Relaxed structures from a DFT study of NH adsorbed on Ni-terminated δ-Ni2Si(100) (axes b < a < c)

They can include metastable forms and reference structures, such as a clean host or a free molecule. Learned potentials proposed many of the starting structures, and made any amorphous part.

A slab (HNNi48Si24), relaxed in rev-vdW-DF2 with the first 32 atoms held:
74
Lattice="10.2355 0 0 -0.551 10.2207 0 0 0 22.5" pbc="T T F"
Ni 0.311 1.679 6
Ni 7.85 4.234 6
Ni 5.154 6.789 6
Ni 2.457 9.344 6
Ni 4.737 0.949 6.646
Ni 2.041 3.504 6.646
Ni 9.58 6.059 6.646
Ni 6.883 8.614 6.646
Si 9.008 0.055 6.872
Si 6.311 2.61 6.872
Si 3.615 5.165 6.872
Si 0.918 7.72 6.872
Si 2.542 1.332 7.232
Si -0.155 3.887 7.232
Si 7.384 6.443 7.232
Si 4.687 8.998 7.232
Ni 8.507 2.226 7.459
Ni 5.81 4.782 7.459
Ni 3.114 7.337 7.459
Ni 0.417 9.892 7.459
Ni 6.777 0.401 8.104
Ni 4.081 2.956 8.104
Ni 1.384 5.511 8.104
Ni 8.923 8.067 8.104
Ni 0.762 2.154 8.508
Ni 8.3 4.709 8.508
Ni 5.604 7.264 8.508
Ni 2.907 9.819 8.508
Ni 9.268 0.329 9.154
Ni 6.571 2.884 9.154
Ni 3.874 5.439 9.154
Ni 1.178 7.994 9.154
Si 4.992 1.222 9.319
Si 2.29 3.778 9.338
Si 9.844 6.326 9.337
Si 7.155 8.891 9.373
Si 8.741 2.471 9.767
Si 6.034 5.047 9.781
Si 3.363 7.574 9.778
Si 0.635 10.138 9.795
Ni 2.764 1.575 9.928
Ni 0.076 4.123 9.933
Ni 7.624 6.691 9.927
Ni 4.952 9.265 9.918
Ni 4.459 3.432 10.519
Ni 1.822 5.947 10.539
Ni 9.355 8.474 10.536
Ni 7.268 0.869 10.599
Ni 5.255 6.917 11.049
Ni 2.53 9.362 11.007
Ni 0.205 1.648 11.128
Ni 7.855 4.212 11.054
Ni 4.685 0.922 11.538
Ni 1.961 3.429 11.565
Ni 9.539 5.989 11.552
Ni 6.913 8.7 11.634
Si 6.167 2.614 12.023
Ni 5.736 4.821 12.202
Ni 3.131 7.29 12.207
Si 0.89 7.571 12.225
Ni 0.459 9.778 12.191
Si 2.484 1.294 12.263
Si 10.016 3.848 12.265
Si 3.489 5.056 12.265
Si 7.366 6.449 12.252
Si 4.672 9.022 12.25
Si 8.511 10.182 12.431
Ni 8.367 2.289 12.501
Ni 4.013 2.899 12.87
Ni 1.318 5.427 12.898
Ni 8.957 7.959 12.887
Ni 6.599 0.516 13.002
N 8.318 0.824 13.754
H 8.603 0.921 14.731

A slab (HNNi48Si24), relaxed in rev-vdW-DF2 with the first 32 atoms held:
74
Lattice="10.2355 0 0 -0.551 10.2207 0 0 0 22.5" pbc="T T F"
Ni 0.311 1.679 6
Ni 7.85 4.234 6
Ni 5.154 6.789 6
Ni 2.457 9.344 6
Ni 4.737 0.949 6.646
Ni 2.041 3.504 6.646
Ni 9.58 6.059 6.646
Ni 6.883 8.614 6.646
Si 9.008 0.055 6.872
Si 6.311 2.61 6.872
Si 3.615 5.165 6.872
Si 0.918 7.72 6.872
Si 2.542 1.332 7.232
Si -0.155 3.887 7.232
Si 7.384 6.443 7.232
Si 4.687 8.998 7.232
Ni 8.507 2.226 7.459
Ni 5.81 4.782 7.459
Ni 3.114 7.337 7.459
Ni 0.417 9.892 7.459
Ni 6.777 0.401 8.104
Ni 4.081 2.956 8.104
Ni 1.384 5.511 8.104
Ni 8.923 8.067 8.104
Ni 0.762 2.154 8.508
Ni 8.3 4.709 8.508
Ni 5.604 7.264 8.508
Ni 2.907 9.819 8.508
Ni 9.268 0.329 9.154
Ni 6.571 2.884 9.154
Ni 3.874 5.439 9.154
Ni 1.178 7.994 9.154
Si 5 1.22 9.348
Si 2.297 3.776 9.344
Si 9.839 6.332 9.343
Si 7.136 8.891 9.338
Si 8.736 2.47 9.784
Si 6.03 5.034 9.787
Si 3.333 7.57 9.777
Si 0.649 10.127 9.785
Ni 2.783 1.578 9.922
Ni 0.071 4.128 9.92
Ni 7.619 6.694 9.911
Ni 4.92 9.25 9.958
Ni 4.505 3.396 10.542
Ni 1.774 5.92 10.516
Ni 9.338 8.508 10.543
Ni 7.212 0.852 10.552
Ni 0.358 1.707 11.039
Ni 7.868 4.288 11.042
Ni 5.196 6.872 11.065
Ni 2.516 9.382 11.053
Ni 4.772 0.912 11.577
Ni 2.015 3.468 11.575
Ni 9.54 6.037 11.571
Ni 6.837 8.663 11.567
Si 8.974 0.015 12.212
Si 2.549 1.307 12.235
Ni 8.494 2.214 12.209
Si 6.274 2.608 12.161
Si -0.18 3.869 12.245
Ni 5.762 4.798 12.22
Si 7.35 6.474 12.236
Ni 3.016 7.232 12.162
Ni 0.413 9.855 12.219
Si 3.519 5.059 12.313
Si 0.819 7.633 12.298
Si 4.562 8.851 12.298
Ni 4.067 2.908 12.889
Ni 1.317 5.452 12.903
Ni 8.87 8.054 12.887
Ni 6.799 0.489 12.994
N 4.981 9.623 13.768
H 4.31 9.892 14.492

A slab (HNNi48Si24), relaxed in rev-vdW-DF2 with the first 32 atoms held:
74
Lattice="10.2355 0 0 -0.551 10.2207 0 0 0 22.5" pbc="T T F"
Ni 0.311 1.679 6
Ni 7.85 4.234 6
Ni 5.154 6.789 6
Ni 2.457 9.344 6
Ni 4.737 0.949 6.646
Ni 2.041 3.504 6.646
Ni 9.58 6.059 6.646
Ni 6.883 8.614 6.646
Si 9.008 0.055 6.872
Si 6.311 2.61 6.872
Si 3.615 5.165 6.872
Si 0.918 7.72 6.872
Si 2.542 1.332 7.232
Si -0.155 3.887 7.232
Si 7.384 6.443 7.232
Si 4.687 8.998 7.232
Ni 8.507 2.226 7.459
Ni 5.81 4.782 7.459
Ni 3.114 7.337 7.459
Ni 0.417 9.892 7.459
Ni 6.777 0.401 8.104
Ni 4.081 2.956 8.104
Ni 1.384 5.511 8.104
Ni 8.923 8.067 8.104
Ni 0.762 2.154 8.508
Ni 8.3 4.709 8.508
Ni 5.604 7.264 8.508
Ni 2.907 9.819 8.508
Ni 9.268 0.329 9.154
Ni 6.571 2.884 9.154
Ni 3.874 5.439 9.154
Ni 1.178 7.994 9.154
Si 4.992 1.22 9.34
Si 7.145 8.886 9.344
Si 2.301 3.784 9.41
Si 9.845 6.33 9.356
Si 8.728 2.456 9.774
Si 6.048 5.018 9.781
Si 3.347 7.579 9.778
Si 0.642 10.135 9.779
Ni 2.773 1.591 9.941
Ni 7.626 6.691 9.918
Ni 4.918 9.236 9.919
Ni 0.09 4.136 9.958
Ni 7.163 0.812 10.513
Ni 4.482 3.416 10.549
Ni 1.82 5.96 10.549
Ni 9.353 8.503 10.546
Ni 0.345 1.734 11.023
Ni 5.219 6.815 11.037
Ni 2.487 9.402 11.029
Ni 7.917 4.284 11.051
Ni 4.724 0.925 11.572
Ni 9.643 6.014 11.596
Ni 6.876 8.58 11.572
Ni 1.996 3.513 11.692
Si 3.649 5.15 12.136
Ni 8.406 2.114 12.165
Si 9.893 3.748 12.228
Ni 5.845 4.74 12.228
Si 7.426 6.42 12.248
Ni 3.119 7.348 12.191
Si 0.888 7.714 12.246
Si 4.689 8.981 12.249
Ni 0.385 9.902 12.218
Si 2.553 1.305 12.253
Si 6.225 2.512 12.316
Si 8.385 10.172 12.307
Ni 6.734 0.335 12.909
Ni 4.072 2.935 12.901
Ni 8.921 8.019 12.898
Ni 1.534 5.633 12.993
N 0.798 4.009 13.481
H 0.968 3.414 14.294

A slab (HNNi48Si24), relaxed in rev-vdW-DF2 with the first 32 atoms held:
74
Lattice="10.2355 0 0 -0.551 10.2207 0 0 0 22.5" pbc="T T F"
Ni 0.311 1.679 6
Ni 7.85 4.234 6
Ni 5.154 6.789 6
Ni 2.457 9.344 6
Ni 4.737 0.949 6.646
Ni 2.041 3.504 6.646
Ni 9.58 6.059 6.646
Ni 6.883 8.614 6.646
Si 9.008 0.055 6.872
Si 6.311 2.61 6.872
Si 3.615 5.165 6.872
Si 0.918 7.72 6.872
Si 2.542 1.332 7.232
Si -0.155 3.887 7.232
Si 7.384 6.443 7.232
Si 4.687 8.998 7.232
Ni 8.507 2.226 7.459
Ni 5.81 4.782 7.459
Ni 3.114 7.337 7.459
Ni 0.417 9.892 7.459
Ni 6.777 0.401 8.104
Ni 4.081 2.956 8.104
Ni 1.384 5.511 8.104
Ni 8.923 8.067 8.104
Ni 0.762 2.154 8.508
Ni 8.3 4.709 8.508
Ni 5.604 7.264 8.508
Ni 2.907 9.819 8.508
Ni 9.268 0.329 9.154
Ni 6.571 2.884 9.154
Ni 3.874 5.439 9.154
Ni 1.178 7.994 9.154
Si 2.306 3.765 9.344
Si 9.838 6.331 9.345
Si 7.142 8.89 9.348
Si 4.981 1.229 9.359
Si 8.742 2.46 9.789
Si 6.042 5.028 9.781
Si 3.338 7.585 9.784
Si 0.642 10.132 9.784
Ni 0.086 4.131 9.922
Ni 7.62 6.696 9.924
Ni 4.921 9.251 9.922
Ni 2.758 1.571 10.015
Ni 7.172 0.846 10.534
Ni 4.503 3.401 10.523
Ni 1.806 5.941 10.528
Ni 9.365 8.527 10.561
Ni 0.357 1.707 11.031
Ni 7.887 4.256 11.033
Ni 5.173 6.833 11.038
Ni 2.485 9.409 11.013
Ni 4.716 0.947 11.608
Ni 2.044 3.511 11.585
Ni 9.536 5.995 11.57
Ni 6.824 8.579 11.576
Ni 8.495 2.173 12.186
Ni 5.8 4.773 12.192
Ni 3.057 7.338 12.186
Si 0.815 7.609 12.187
Si 8.356 10.17 12.238
Si 6.287 2.554 12.282
Si -0.151 3.837 12.259
Si 3.561 5.152 12.283
Si 7.356 6.419 12.251
Si 4.63 9.005 12.261
Ni 0.342 9.801 12.309
Si 2.631 1.441 12.42
Ni 6.739 0.358 12.902
Ni 4.144 3.035 12.902
Ni 1.337 5.478 12.895
Ni 8.845 7.983 12.907
N 1.714 0.635 13.597
H 1.176 1.102 14.331

A slab (HNNi48Si24), relaxed in rev-vdW-DF2 with the first 32 atoms held:
74
Lattice="10.2355 0 0 -0.551 10.2207 0 0 0 22.5" pbc="T T F"
Ni 0.311 1.679 6
Ni 7.85 4.234 6
Ni 5.154 6.789 6
Ni 2.457 9.344 6
Ni 4.737 0.949 6.646
Ni 2.041 3.504 6.646
Ni 9.58 6.059 6.646
Ni 6.883 8.614 6.646
Si 9.008 0.055 6.872
Si 6.311 2.61 6.872
Si 3.615 5.165 6.872
Si 0.918 7.72 6.872
Si 2.542 1.332 7.232
Si -0.155 3.887 7.232
Si 7.384 6.443 7.232
Si 4.687 8.998 7.232
Ni 8.507 2.226 7.459
Ni 5.81 4.782 7.459
Ni 3.114 7.337 7.459
Ni 0.417 9.892 7.459
Ni 6.777 0.401 8.104
Ni 4.081 2.956 8.104
Ni 1.384 5.511 8.104
Ni 8.923 8.067 8.104
Ni 0.762 2.154 8.508
Ni 8.3 4.709 8.508
Ni 5.604 7.264 8.508
Ni 2.907 9.819 8.508
Ni 9.268 0.329 9.154
Ni 6.571 2.884 9.154
Ni 3.874 5.439 9.154
Ni 1.178 7.994 9.154
Si 2.295 3.772 9.262
Si 7.14 8.886 9.34
Si 5.002 1.22 9.37
Si 9.837 6.337 9.37
Si 8.738 2.46 9.784
Si 6.049 5.028 9.764
Si 3.347 7.588 9.765
Si 0.638 10.135 9.784
Ni 2.779 1.588 9.907
Ni 0.088 4.138 9.906
Ni 7.62 6.688 9.953
Ni 4.919 9.246 9.953
Ni 7.194 0.846 10.542
Ni 9.345 8.507 10.542
Ni 4.503 3.416 10.57
Ni 1.821 5.957 10.569
Ni 7.929 4.27 11.013
Ni 2.488 9.424 11.014
Ni 0.344 1.714 11.081
Ni 5.178 6.814 11.1
Ni 2.04 3.503 11.461
Ni 4.681 0.946 11.621
Ni 9.58 6.003 11.621
Ni 6.873 8.603 11.568
Si 3.652 5.203 12.105
Si 2.494 1.296 12.22
Ni 8.45 2.201 12.235
Si -0.188 3.838 12.219
Ni 5.867 4.714 12.18
Ni 3.044 7.389 12.18
Ni 0.395 9.834 12.235
Si 6.202 2.49 12.276
Si 7.372 6.447 12.283
Si 0.805 7.604 12.276
Si 4.692 8.986 12.284
Si 8.399 10.215 12.273
Ni 6.752 0.347 12.92
Ni 8.87 8.039 12.92
Ni 3.914 2.95 12.976
Ni 1.387 5.344 12.976
N 3.037 4.553 13.672
H 3.318 4.852 14.615
